Relaxed structures from a DFT study of Ti on Co's site at the basal ⟨a⟩ edge dislocation in Co (P63/mmc)

They can include metastable forms and reference structures, such as a clean host or a free molecule. Learned potentials proposed many of the starting structures, and made any amorphous part.

The defect in the perfect supercell (Co255Ti, net moment 418.6 μB), relaxed in RPBE with the first 22 atoms held:
256
Lattice="20.1267 0 0 10.0633 16.312 0 0 0 8.7151" pbc="T T T"
Co 8.805 6.117 0.726
Co 11.321 6.117 0.726
Co 18.869 10.195 0.726
Co 21.385 10.195 0.726
Co 10.063 0 1.453
Co 10.063 4.078 1.453
Co 20.127 12.234 1.453
Co 10.063 2.039 2.905
Co 10.063 6.117 2.905
Co 20.127 10.195 2.905
Co 20.126 14.273 2.905
Co 8.805 6.117 5.084
Co 11.321 6.117 5.084
Co 18.869 10.195 5.084
Co 21.385 10.195 5.084
Co 10.063 0 5.81
Co 10.063 4.078 5.81
Co 20.127 12.234 5.81
Co 10.063 2.039 7.263
Co 10.063 6.117 7.263
Co 20.127 10.195 7.263
Co 20.126 14.273 7.263
Co 3.785 2.043 0.728
Co 6.295 2.041 0.726
Co 8.807 2.04 0.726
Co 11.32 2.04 0.726
Co 13.833 2.041 0.726
Co 16.343 2.043 0.728
Co 18.841 2.089 0.717
Co 21.413 2.089 0.718
Co 3.776 6.121 0.727
Co 6.291 6.118 0.727
Co 13.836 6.118 0.727
Co 16.351 6.121 0.727
Co 18.868 6.12 0.729
Co 21.386 6.12 0.729
Co 6.288 10.191 0.727
Co 8.805 10.192 0.729
Co 11.322 10.192 0.729
Co 13.839 10.191 0.727
Co 16.354 10.194 0.727
Co 23.9 10.194 0.727
Co 8.779 14.223 0.717
Co 11.349 14.224 0.717
Co 13.848 14.269 0.728
Co 16.359 14.272 0.727
Co 18.871 14.272 0.726
Co 21.384 14.272 0.726
Co 23.896 14.272 0.726
Co 26.406 14.269 0.727
Co 2.564 -0.001 1.451
Co 5.046 0 1.451
Co 7.554 0 1.452
Co 12.571 0 1.452
Co 15.079 0 1.451
Co 17.559 0 1.451
Ti 20.125 0.001 1.46
Co 2.522 4.09 1.458
Co 5.034 4.081 1.453
Co 7.548 4.078 1.452
Co 12.576 4.079 1.452
Co 15.089 4.081 1.453
Co 17.601 4.09 1.458
Co 20.125 4.075 1.455
Co 5.03 8.156 1.453
Co 7.546 8.155 1.453
Co 10.062 8.153 1.453
Co 12.578 8.154 1.453
Co 15.093 8.156 1.454
Co 17.609 8.157 1.453
Co 20.125 8.159 1.453
Co 22.641 8.157 1.453
Co 7.538 12.222 1.458
Co 10.062 12.237 1.455
Co 12.586 12.222 1.458
Co 15.098 12.231 1.453
Co 17.612 12.233 1.452
Co 22.64 12.233 1.452
Co 25.153 12.231 1.453
Co 2.5 2.025 2.901
Co 5.031 2.041 2.905
Co 7.548 2.039 2.905
Co 12.579 2.039 2.905
Co 15.097 2.041 2.905
Co 17.628 2.025 2.901
Co 20.127 2.087 2.943
Co 5.031 6.116 2.906
Co 7.548 6.116 2.906
Co 12.579 6.116 2.906
Co 15.096 6.116 2.907
Co 17.61 6.124 2.908
Co 20.127 6.12 2.909
Co 22.643 6.124 2.908
Co 7.547 10.188 2.908
Co 10.064 10.192 2.909
Co 12.58 10.188 2.908
Co 15.095 10.196 2.907
Co 17.611 10.196 2.906
Co 22.643 10.196 2.906
Co 25.159 10.196 2.906
Co 10.064 14.224 2.943
Co 12.564 14.287 2.901
Co 15.094 14.271 2.905
Co 17.612 14.273 2.905
Co 22.643 14.273 2.905
Co 25.16 14.271 2.905
Co 27.691 14.287 2.9
Co 3.784 0 3.633
Co 6.294 0 3.631
Co 8.806 0 3.631
Co 11.319 0 3.631
Co 13.83 0 3.63
Co 16.34 0 3.633
Co 3.773 4.074 3.631
Co 6.289 4.078 3.631
Co 8.804 4.078 3.631
Co 11.319 4.077 3.631
Co 13.835 4.078 3.631
Co 16.351 4.074 3.631
Co 18.86 4.09 3.638
Co 21.39 4.089 3.638
Co 6.287 8.153 3.631
Co 8.804 8.154 3.632
Co 11.32 8.154 3.632
Co 13.836 8.153 3.631
Co 16.351 8.159 3.631
Co 18.867 8.157 3.632
Co 21.383 8.157 3.632
Co 23.9 8.158 3.631
Co 8.797 12.222 3.638
Co 11.327 12.222 3.638
Co 13.836 12.237 3.631
Co 16.353 12.234 3.631
Co 18.868 12.234 3.631
Co 21.383 12.234 3.631
Co 23.898 12.234 3.631
Co 26.414 12.237 3.631
Co 1.278 -0.001 3.677
Co 18.846 -0.001 3.677
Co 1.26 2.044 5.102
Co 3.774 2.041 5.081
Co 6.292 2.039 5.083
Co 8.807 2.039 5.084
Co 11.321 2.039 5.083
Co 13.836 2.039 5.083
Co 16.353 2.041 5.081
Co 18.868 2.044 5.102
Co 3.775 6.118 5.084
Co 6.29 6.116 5.084
Co 13.837 6.116 5.084
Co 16.352 6.118 5.084
Co 18.87 6.12 5.09
Co 21.384 6.12 5.089
Co 6.289 10.194 5.084
Co 8.807 10.192 5.089
Co 11.321 10.192 5.09
Co 13.838 10.194 5.084
Co 16.354 10.196 5.085
Co 23.9 10.196 5.084
Co 8.805 14.268 5.102
Co 11.324 14.268 5.102
Co 13.838 14.271 5.081
Co 16.355 14.273 5.083
Co 18.87 14.273 5.084
Co 21.385 14.273 5.083
Co 23.9 14.273 5.083
Co 26.417 14.271 5.081
Co -0.001 0 5.82
Co 2.528 0 5.816
Co 5.038 0 5.81
Co 7.55 0 5.809
Co 12.574 0 5.809
Co 15.086 0 5.809
Co 17.596 0 5.815
Co 2.518 4.083 5.812
Co 5.032 4.078 5.809
Co 7.547 4.078 5.809
Co 12.577 4.078 5.809
Co 15.092 4.078 5.809
Co 17.606 4.083 5.812
Co 20.125 4.077 5.813
Co 5.03 8.156 5.81
Co 7.545 8.154 5.81
Co 10.062 8.152 5.81
Co 12.578 8.154 5.81
Co 15.093 8.156 5.81
Co 17.609 8.158 5.81
Co 20.125 8.159 5.81
Co 22.642 8.157 5.81
Co 7.543 12.228 5.812
Co 10.062 12.234 5.813
Co 12.582 12.228 5.812
Co 15.095 12.233 5.81
Co 17.611 12.234 5.809
Co 22.641 12.234 5.809
Co 25.156 12.233 5.809
Co 2.526 2.044 7.264
Co 5.037 2.041 7.262
Co 7.55 2.04 7.262
Co 12.577 2.04 7.262
Co 15.091 2.042 7.262
Co 17.602 2.044 7.264
Co 20.127 2.028 7.292
Co 5.033 6.117 7.262
Co 7.548 6.116 7.263
Co 12.579 6.116 7.263
Co 15.094 6.117 7.262
Co 17.608 6.122 7.265
Co 20.127 6.125 7.266
Co 22.646 6.122 7.265
Co 7.545 10.19 7.265
Co 10.064 10.187 7.266
Co 12.582 10.19 7.265
Co 15.097 10.195 7.263
Co 17.611 10.196 7.263
Co 22.642 10.196 7.263
Co 25.158 10.195 7.262
Co 10.064 14.284 7.291
Co 12.59 14.268 7.264
Co 15.1 14.27 7.262
Co 17.614 14.272 7.262
Co 22.641 14.272 7.262
Co 25.155 14.271 7.262
Co 27.665 14.268 7.264
Co 1.287 0 7.96
Co 3.79 0 7.988
Co 6.296 0 7.987
Co 8.806 0 7.988
Co 11.318 0 7.988
Co 13.828 0 7.987
Co 16.335 0 7.988
Co 18.838 0 7.96
Co 3.774 4.081 7.991
Co 6.29 4.079 7.988
Co 8.805 4.078 7.988
Co 11.319 4.078 7.988
Co 13.834 4.079 7.988
Co 16.35 4.082 7.991
Co 18.866 4.091 7.983
Co 21.384 4.091 7.984
Co 6.287 8.153 7.989
Co 8.803 8.154 7.989
Co 11.32 8.154 7.989
Co 13.836 8.154 7.989
Co 16.35 8.158 7.989
Co 18.867 8.158 7.989
Co 21.384 8.158 7.989
Co 23.9 8.158 7.989
Co 8.803 12.22 7.984
Co 11.321 12.22 7.984
Co 13.838 12.23 7.991
Co 16.353 12.233 7.988
Co 18.868 12.233 7.988
Co 21.383 12.233 7.988
Co 23.898 12.233 7.988
Co 26.413 12.23 7.991
